Relaxed surfaces of Pd6CuZn2 (P42/mnm)

Miller indices refer to the conventional cell with roughly a = 8.0 Å, c = 4.1 Å. A slab's termination, or an adsorbate's site, needn't be the most stable one. Unless it was free, the lattice is the bulk crystal's, which may come from another functional.

A (320) slab (10 Cu, 60 Pd and 20 Zn atoms), relaxed in r2SCAN with the first 31 atoms held:
90
Lattice="4.0644 0 0 0 28.536 0 0 0 25.1082" pbc="T T F"
Zn 2.032 26.764 10.514
Pd 2.032 7.636 10.62
Pd 2.032 16.844 10.728
Pd 0 9.582 10.813
Zn 0 18.739 11.107
Pd 0 28.389 11.052
Pd 2.032 11.453 11.383
Cu 2.032 20.853 11.53
Pd 2.032 1.717 11.677
Pd 0 13.318 12.008
Zn 0 22.967 11.953
Pd 0 3.588 12.247
Pd 2.032 24.863 12.332
Pd 2.032 5.534 12.441
Zn 2.032 14.943 12.546
Pd 0 7.496 12.581
Cu 0 26.341 12.628
Zn 2.032 9.203 12.709
Pd 0 16.65 12.674
Pd 2.032 18.611 12.815
Pd 2.032 27.819 12.923
Pd 0 20.558 13.008
Pd 0 10.828 13.247
Zn 0 1.179 13.302
Pd 2.032 22.428 13.578
Cu 2.032 3.293 13.725
Pd 2.032 12.693 13.872
Zn 0 5.406 14.148
Pd 0 24.293 14.203
Pd 0 14.564 14.442
Pd 2.032 7.302 14.527
Cu 2.032 27.58 7.23
Pd 2.032 8.323 7.473
Zn 0 0.974 7.711
Pd 0 20.02 7.728
Pd 0 10.21 7.882
Pd 2.032 2.857 7.962
Pd 2.032 12.147 8.067
Cu 0 4.353 8.243
Pd 0 14.163 8.208
Zn 2.032 21.53 8.235
Pd 0 23.19 8.312
Zn 2.032 15.781 8.398
Pd 2.032 25.215 8.433
Pd 2.032 5.825 8.505
Pd 0 27.094 8.574
Pd 0 17.375 8.79
Zn 0 7.733 8.886
Pd 2.032 0.482 9.248
Cu 2.032 9.933 9.361
Pd 2.032 19.228 9.455
Zn 0 12.016 9.726
Pd 0 2.36 9.827
Pd 2.032 13.878 10.139
Pd 0 21.149 10.105
Pd 2.032 23.124 10.243
Zn 2.032 3.973 10.34
Cu 0 15.373 10.435
Pd 0 25.063 10.371
Pd 0 5.677 10.453
Pd 2.032 16.513 14.673
Cu 0 8.772 14.821
Pd 0 18.471 14.806
Zn 2.032 25.947 14.75
Zn 2.032 20.174 14.906
Pd 0 27.632 14.88
Pd 2.032 1.03 15.006
Pd 0 3.006 15.147
Pd 2.032 10.269 15.116
Pd 0 21.806 15.397
Zn 0 12.13 15.53
Pd 2.032 4.921 15.803
Cu 2.032 14.207 15.898
Pd 2.032 23.75 16.088
Zn 0 16.417 16.378
Pd 0 6.771 16.465
Pd 0 25.556 16.645
Pd 2.032 18.339 16.76
Pd 2.032 27.471 16.788
Pd 0 0.959 16.939
Zn 2.032 8.364 16.859
Zn 2.032 2.619 17.021
Pd 0 9.982 17.047
Cu 0 19.816 17.001
Pd 2.032 11.996 17.191
Pd 2.032 21.304 17.264
Pd 0 13.935 17.376
Pd 0 4.119 17.529
Zn 0 23.09 17.52
Pd 2.032 15.829 17.78

A (111) slab (8 Cu, 48 Pd and 16 Zn atoms), relaxed in r2SCAN with the first 26 atoms held:
72
Lattice="8.8971 0 0 1.8567 8.7012 0 0 0 26.9338" pbc="T T F"
Zn 7.468 6.043 11.195
Zn 7.348 1.519 11.572
Cu 5.184 4.194 11.572
Zn 3.019 6.869 11.572
Zn 2.899 2.346 11.95
Pd 9.788 5.416 12.218
Pd 7.339 8.442 12.218
Pd 0.755 0.611 12.458
Pd 7.477 3.864 12.716
Pd 5.339 6.506 12.716
Pd 5.203 2.271 13.217
Pd 3.307 4.615 13.217
Cu 9.632 7.794 13.217
Pd 3.172 0.38 13.717
Pd 1.034 3.022 13.717
Pd 7.756 6.275 13.975
Pd 7.62 1.47 14.215
Pd 3.028 7.145 14.215
Zn 5.611 4.54 14.483
Zn 5.491 0.017 14.861
Cu 3.327 2.692 14.861
Zn 1.163 5.367 14.861
Zn 1.043 0.844 15.238
Pd 7.931 3.914 15.507
Pd 5.482 6.94 15.507
Pd 9.652 7.81 15.747
Pd 6.773 3.439 7.286
Pd 4.776 5.906 7.286
Pd 0.681 0.551 7.491
Pd 4.827 1.431 7.74
Pd 2.407 4.422 7.74
Zn 9.379 7.589 8.072
Cu 7.135 5.773 8.221
Zn 9.146 3.009 8.289
Zn 4.851 8.317 8.289
Zn 4.702 3.804 8.724
Pd 7.292 1.263 8.924
Pd 2.757 6.868 8.924
Pd 2.574 2.083 9.117
Pd 9.332 5.369 9.38
Pd 7.198 8.006 9.38
Cu 0.714 0.577 9.941
Pd 7.076 3.804 9.94
Pd 5.196 6.126 9.94
Pd 5.01 1.876 10.449
Pd 2.881 4.508 10.449
Pd 9.6 7.768 10.705
Pd 9.479 2.972 10.93
Pd 4.885 8.651 10.93
Pd 5.619 2.364 15.991
Pd 3.484 5.002 15.991
Pd 3.372 0.747 16.473
Pd 1.434 3.142 16.473
Cu 7.788 6.301 16.511
Pd 8.048 1.545 16.977
Pd 3.191 7.548 16.977
Pd 5.91 4.782 17.245
Pd 10.088 5.651 17.544
Pd 7.632 8.686 17.544
Zn 3.771 3.051 17.741
Cu 1.465 1.185 18.053
Zn 8.213 3.874 18.227
Zn 5.503 7.224 18.227
Zn 9.923 8.029 18.494
Pd 6.058 2.429 18.781
Pd 3.64 5.418 18.781
Pd 7.801 6.312 19.007
Pd 3.743 0.923 19.184
Pd 1.684 3.468 19.184
Pd 8.489 1.589 19.646
Pd 3.326 7.971 19.646
Cu 5.896 4.77 19.708

A (210) slab (12 Cu, 72 Pd and 24 Zn atoms), relaxed in r2SCAN:
108
Lattice="8.1287 0 0 0 17.6973 0 0 0 24.8984" pbc="T T F"
Cu 2.032 16.107 7.356
Zn 2.032 9.931 7.63
Zn 6.097 9.965 7.635
Pd 0.006 5.757 7.733
Pd 4.059 5.757 7.733
Pd 0.007 11.645 7.817
Pd 4.058 11.645 7.817
Zn 0.044 0.255 8.027
Zn 4.02 0.255 8.027
Pd 2.032 13.601 8.133
Pd 6.097 13.53 8.199
Pd 6.097 7.491 8.399
Pd 2.032 2.025 8.46
Pd 6.097 2.005 8.472
Pd 2.032 7.479 8.454
Pd 4.127 15.43 8.55
Pd 8.066 15.43 8.55
Cu 4.073 3.457 8.872
Cu 8.12 3.457 8.872
Pd 0.001 9.28 9.119
Pd 4.063 9.28 9.119
Pd 2.032 4.88 9.343
Pd 6.097 4.905 9.343
Pd 6.097 17.19 9.385
Pd 2.032 17.255 9.529
Pd 2.032 11.283 9.712
Pd 6.097 11.257 9.756
Zn 4.08 6.796 9.988
Zn 8.113 6.796 9.988
Pd 0.003 13.177 10.08
Pd 4.062 13.177 10.08
Pd 4.076 1.335 10.306
Pd 8.118 1.335 10.306
Zn 2.032 14.821 10.359
Zn 6.097 14.802 10.412
Cu 6.097 8.802 10.591
Cu 2.032 8.852 10.614
Zn 2.032 2.849 10.97
Zn 6.097 2.867 10.978
Pd 4.085 16.387 11.159
Pd 8.108 16.387 11.159
Pd 4.066 4.527 11.274
Pd 8.127 4.527 11.274
Zn 0.015 10.867 11.324
Zn 4.049 10.867 11.324
Pd 2.032 6.451 11.644
Pd 6.097 6.436 11.676
Pd 6.097 0.471 12.05
Pd 0.002 8.344 12.049
Pd 4.062 8.344 12.049
Pd 2.032 12.738 11.986
Pd 6.097 12.732 12.027
Pd 2.032 0.485 12.101
Cu 0 14.158 12.449
Cu 4.064 14.158 12.449
Pd 4.066 2.274 12.85
Pd 8.127 2.274 12.85
Pd 2.032 10.148 12.848
Pd 6.097 10.133 12.798
Pd 2.032 15.583 12.871
Pd 6.097 15.578 12.912
Pd 2.032 4.183 13.222
Pd 6.097 4.168 13.255
Pd 0.002 6.092 13.624
Pd 4.062 6.092 13.624
Zn 4.08 17.449 13.575
Zn 8.114 17.449 13.575
Pd 0.021 11.928 13.74
Pd 4.044 11.928 13.74
Zn 2.032 7.752 13.92
Zn 6.097 7.769 13.928
Cu 2.032 1.816 14.307
Cu 6.097 1.766 14.285
Zn 2.032 13.513 14.486
Zn 6.097 13.495 14.539
Pd 0.011 9.283 14.593
Pd 4.053 9.283 14.593
Pd 4.067 15.139 14.818
Pd 8.126 15.139 14.818
Zn 0.016 3.822 14.911
Zn 4.048 3.822 14.911
Pd 2.032 17.059 15.143
Pd 6.097 17.033 15.186
Pd 6.097 11.061 15.369
Pd 2.032 11.126 15.513
Pd 2.032 5.713 15.555
Pd 6.097 5.738 15.556
Pd 4.065 1.338 15.779
Pd 8.128 1.338 15.779
Cu 0.008 7.161 16.026
Cu 4.056 7.161 16.026
Pd 0.063 12.886 16.348
Pd 4.001 12.886 16.348
Pd 6.097 3.14 16.444
Pd 2.032 8.613 16.426
Pd 6.097 8.593 16.438
Pd 2.032 3.127 16.499
Pd 2.032 14.786 16.7
Pd 6.097 14.715 16.766
Zn 4.108 10.364 16.871
Zn 8.085 10.364 16.871
Pd 4.071 16.671 17.082
Pd 8.122 16.671 17.082
Pd 4.07 4.861 17.166
Pd 8.123 4.861 17.166
Zn 2.032 0.653 17.264
Zn 6.097 0.687 17.268
Cu 6.097 12.208 17.542

A (210) slab (6 Cu, 36 Pd and 12 Zn atoms), relaxed in r2SCAN with the first 20 atoms held:
54
Lattice="4.0644 0 0 0 17.6973 0 0 0 24.623" pbc="T T F"
Zn 2.032 14.839 10.404
Cu 2.032 8.849 10.679
Zn 2.032 2.858 10.955
Pd 0 16.385 11.14
Pd 0 4.536 11.294
Zn 0 10.894 11.361
Pd 2.032 6.465 11.676
Pd 2.032 0.461 11.991
Pd 2.032 12.728 11.973
Pd 0 8.372 12.109
Cu 0 14.158 12.449
Pd 0 2.246 12.789
Pd 2.032 10.158 12.907
Pd 2.032 15.588 12.926
Pd 2.032 4.154 13.222
Zn 0 17.422 13.537
Pd 0 6.082 13.605
Pd 0 11.93 13.758
Zn 2.032 7.761 13.944
Cu 2.032 1.77 14.219
Cu 2.032 16.064 7.25
Zn 2.032 9.946 7.638
Pd 0 5.801 7.767
Pd 0 11.635 7.814
Zn 0 0.224 7.954
Pd 2.032 13.572 8.154
Pd 2.032 2.034 8.425
Pd 2.032 7.512 8.489
Pd 0 15.415 8.521
Cu 0 3.484 8.87
Pd 0 9.304 9.171
Pd 2.032 4.91 9.361
Pd 2.032 17.243 9.429
Pd 2.032 11.271 9.728
Zn 0 6.821 10.033
Pd 0 13.19 10.071
Pd 0 1.336 10.237
Zn 2.032 13.486 14.5
Pd 0 9.306 14.633
Pd 0 15.132 14.821
Zn 0 3.801 14.864
Pd 2.032 17.052 15.162
Pd 2.032 5.714 15.534
Pd 2.032 11.142 15.565
Pd 0 1.326 15.725
Cu 0 7.149 16.015
Pd 0 12.867 16.341
Pd 2.032 3.113 16.413
Pd 2.032 8.591 16.446
Pd 2.032 14.745 16.702
Zn 0 10.304 16.908
Pd 0 4.832 17.127
Pd 0 16.682 17.071
Zn 2.032 0.68 17.252

A (100) slab (4 Cu, 24 Pd and 8 Zn atoms), relaxed in r2SCAN:
36
Lattice="4.0644 0 0 0 7.9145 0 0 0 29.2002" pbc="T T F"
Zn 0 2.434 7.359
Pd 0 7.765 7.389
Pd 0 5.001 7.654
Pd 2.032 1.332 8.469
Cu 2.032 3.882 8.562
Pd 2.032 6.504 8.8
Pd 0 2.93 9.8
Pd 0 0.194 10.055
Zn 0 5.518 10.179
Zn 2.032 1.537 11.102
Pd 2.032 4.148 11.229
Pd 2.032 6.857 11.545
Pd 0 2.577 12.47
Cu 0 0.001 12.627
Pd 0 5.337 12.791
Pd 2.032 1.07 13.695
Pd 2.032 3.788 13.996
Zn 2.032 6.397 14.123
Zn 0 2.44 15.077
Pd 0 7.745 15.205
Pd 0 5.027 15.505
Pd 2.032 1.38 16.409
Cu 2.032 3.958 16.573
Pd 2.032 6.534 16.73
Pd 0 2.9 17.655
Pd 0 0.191 17.971
Zn 0 5.495 18.099
Zn 2.032 1.56 19.021
Pd 2.032 4.151 19.145
Pd 2.032 6.888 19.401
Pd 0 2.547 20.401
Cu 0 7.839 20.638
Pd 0 5.289 20.731
Pd 2.032 1.043 21.546
Pd 2.032 3.808 21.811
Zn 2.032 6.391 21.841

A (301) slab with O2H added as an adsorbate (8 Cu, 1 H, 2 O, 48 Pd and 16 Zn atoms), relaxed in RPBE with the first 36 atoms held:
75
Lattice="8.0901 0 0 0 14.8226 0 0 0 21.4775" pbc="T T F"
Pd 6.974 1.094 5.951
Pd 5.481 3.579 5.999
Zn 6.564 6.095 6.008
Pd 5.161 8.506 5.951
Pd 6.654 10.99 5.999
Zn 5.571 13.507 6.008
Pd 4.2 0.996 6.142
Cu 0.057 3.42 6.056
Pd 3.915 5.964 6.124
Pd 7.935 8.407 6.142
Cu 3.988 10.832 6.056
Pd 0.13 13.375 6.124
Zn 1.556 0.895 6.3
Pd 2.662 3.392 6.263
Pd 1.124 5.816 6.261
Zn 2.489 8.306 6.3
Pd 1.383 10.803 6.263
Pd 2.921 13.228 6.261
Pd 7.036 4.588 8.118
Pd 5.1 12 8.118
Zn 5.601 2.092 8.174
Zn 6.534 9.503 8.174
Pd 0.179 2.02 8.299
Cu 0.004 6.943 8.313
Pd 5.44 7.023 8.271
Pd 3.866 9.431 8.299
Cu 4.041 14.354 8.313
Pd 6.695 14.434 8.271
Zn 1.581 4.363 8.485
Pd 4.251 4.425 8.46
Pd 2.633 6.83 8.529
Zn 2.464 11.774 8.485
Pd 7.884 11.836 8.46
Pd 1.412 14.242 8.529
Pd 2.954 1.87 8.576
Pd 1.091 9.281 8.576
Pd 5.138 0.658 10.391
Pd 6.994 8.061 10.396
Pd 6.675 3.094 10.451
Pd 0.206 5.51 10.515
Zn 5.627 5.565 10.486
Pd 5.46 10.511 10.462
Pd 3.843 12.917 10.506
Zn 6.525 12.966 10.487
Pd 7.909 0.47 10.716
Pd 1.387 2.913 10.702
Cu 4.042 2.986 10.663
Pd 4.222 7.905 10.677
Pd 2.638 10.325 10.719
Cu -0.001 10.398 10.662
Zn 2.494 0.442 10.79
Zn 1.556 7.837 10.795
Pd 2.991 5.341 10.86
Pd 1.075 12.74 10.884
Zn 6.558 1.629 12.692
Pd 5.176 4.111 12.711
Pd 6.698 6.524 12.711
Zn 5.584 9.013 12.686
Pd 6.871 11.447 12.701
Pd 5.433 13.962 12.677
Pd 3.92 1.538 12.836
Pd 7.963 3.972 12.849
Pd 0.147 8.898 12.813
Pd 4.126 11.378 12.844
Cu 4.096 6.499 12.928
Pd 2.66 13.816 12.938
Pd 1.155 1.463 13.024
Zn 2.531 3.844 12.976
Pd 1.432 6.348 12.975
Pd 2.923 8.818 13.022
Cu 8.039 13.97 13
Zn 1.535 11.204 13.06
O 0.215 12.385 14.254
O 0.086 12.283 15.764
H 7.245 12.56 15.869

A (301) slab with O2H added as an adsorbate (8 Cu, 1 H, 2 O, 48 Pd and 16 Zn atoms), relaxed in RPBE with the first 36 atoms held:
75
Lattice="8.0901 0 0 0 14.8226 0 0 0 21.4775" pbc="T T F"
Pd 6.974 1.094 5.951
Pd 5.481 3.579 5.999
Zn 6.564 6.095 6.008
Pd 5.161 8.506 5.951
Pd 6.654 10.99 5.999
Zn 5.571 13.507 6.008
Pd 4.2 0.996 6.142
Cu 0.057 3.42 6.056
Pd 3.915 5.964 6.124
Pd 7.935 8.407 6.142
Cu 3.988 10.832 6.056
Pd 0.13 13.375 6.124
Zn 1.556 0.895 6.3
Pd 2.662 3.392 6.263
Pd 1.124 5.816 6.261
Zn 2.489 8.306 6.3
Pd 1.383 10.803 6.263
Pd 2.921 13.228 6.261
Pd 7.036 4.588 8.118
Pd 5.1 12 8.118
Zn 5.601 2.092 8.174
Zn 6.534 9.503 8.174
Pd 0.179 2.02 8.299
Cu 0.004 6.943 8.313
Pd 5.44 7.023 8.271
Pd 3.866 9.431 8.299
Cu 4.041 14.354 8.313
Pd 6.695 14.434 8.271
Zn 1.581 4.363 8.485
Pd 4.251 4.425 8.46
Pd 2.633 6.83 8.529
Zn 2.464 11.774 8.485
Pd 7.884 11.836 8.46
Pd 1.412 14.242 8.529
Pd 2.954 1.87 8.576
Pd 1.091 9.281 8.576
Pd 5.133 0.664 10.385
Pd 6.998 8.064 10.397
Pd 6.675 3.094 10.451
Pd 0.204 5.511 10.518
Zn 5.626 5.565 10.488
Pd 5.474 10.514 10.468
Pd 3.831 12.916 10.499
Zn 6.511 12.972 10.479
Pd 7.904 0.463 10.731
Pd 1.384 2.912 10.704
Cu 4.04 2.99 10.663
Pd 4.228 7.906 10.677
Pd 2.643 10.321 10.707
Cu 8.088 10.4 10.672
Zn 2.488 0.443 10.785
Zn 1.56 7.834 10.795
Pd 2.988 5.342 10.861
Pd 1.058 12.744 10.899
Zn 6.547 1.636 12.69
Pd 5.172 4.112 12.713
Pd 6.695 6.529 12.714
Zn 5.593 9.025 12.683
Pd 6.889 11.493 12.72
Pd 5.411 13.98 12.664
Pd 3.906 1.543 12.837
Pd 0.15 8.897 12.819
Pd 4.131 11.379 12.838
Pd 7.959 3.972 12.852
Cu 4.095 6.5 12.928
Pd 2.646 13.814 12.928
Pd 1.147 1.454 13.024
Zn 2.524 3.847 12.976
Pd 1.429 6.349 12.98
Pd 2.925 8.815 13.018
Zn 1.538 11.201 13.015
Cu 8.031 13.955 13.047
O 7.584 12.648 14.505
O 0.739 11.97 15.067
H 0.307 11.255 15.574

A (301) slab with O2H added as an adsorbate (8 Cu, 1 H, 2 O, 48 Pd and 16 Zn atoms), relaxed in RPBE with the first 36 atoms held:
75
Lattice="8.0901 0 0 0 14.8226 0 0 0 21.4775" pbc="T T F"
Pd 6.974 1.094 5.951
Pd 5.481 3.579 5.999
Zn 6.564 6.095 6.008
Pd 5.161 8.506 5.951
Pd 6.654 10.99 5.999
Zn 5.571 13.507 6.008
Pd 4.2 0.996 6.142
Cu 0.057 3.42 6.056
Pd 3.915 5.964 6.124
Pd 7.935 8.407 6.142
Cu 3.988 10.832 6.056
Pd 0.13 13.375 6.124
Zn 1.556 0.895 6.3
Pd 2.662 3.392 6.263
Pd 1.124 5.816 6.261
Zn 2.489 8.306 6.3
Pd 1.383 10.803 6.263
Pd 2.921 13.228 6.261
Pd 7.036 4.588 8.118
Pd 5.1 12 8.118
Zn 5.601 2.092 8.174
Zn 6.534 9.503 8.174
Pd 0.179 2.02 8.299
Cu 0.004 6.943 8.313
Pd 5.44 7.023 8.271
Pd 3.866 9.431 8.299
Cu 4.041 14.354 8.313
Pd 6.695 14.434 8.271
Zn 1.581 4.363 8.485
Pd 4.251 4.425 8.46
Pd 2.633 6.83 8.529
Zn 2.464 11.774 8.485
Pd 7.884 11.836 8.46
Pd 1.412 14.242 8.529
Pd 2.954 1.87 8.576
Pd 1.091 9.281 8.576
Pd 5.117 0.643 10.44
Pd 6.685 3.088 10.432
Pd 7.001 8.064 10.397
Pd 5.464 10.507 10.447
Pd 0.21 5.509 10.512
Zn 5.629 5.575 10.472
Pd 3.838 12.915 10.514
Zn 6.508 12.975 10.493
Pd 7.918 0.497 10.682
Pd 1.41 2.92 10.74
Cu 4.048 2.982 10.658
Pd 4.226 7.909 10.681
Pd 2.655 10.321 10.704
Cu 0.004 10.391 10.666
Zn 2.484 0.433 10.809
Zn 1.558 7.844 10.794
Pd 1.054 12.746 10.845
Pd 2.983 5.33 10.885
Zn 6.515 1.625 12.659
Pd 5.209 4.147 12.656
Pd 6.692 6.555 12.712
Zn 5.587 9.031 12.684
Pd 6.95 11.491 12.719
Pd 5.433 13.916 12.716
Pd 7.963 3.991 12.82
Pd 0.143 8.932 12.84
Pd 4.17 11.368 12.849
Pd 3.913 1.52 12.853
Cu 4.085 6.521 12.934
Cu 8.032 13.847 12.926
Pd 1.016 1.35 13.022
Pd 1.411 6.388 12.971
Pd 2.911 8.843 13.024
Zn 1.511 11.246 12.968
Pd 2.611 13.734 12.96
Zn 2.54 3.953 13.085
O 3.115 2.679 14.626
O 1.855 2.009 15.138
H 2.258 1.241 15.588
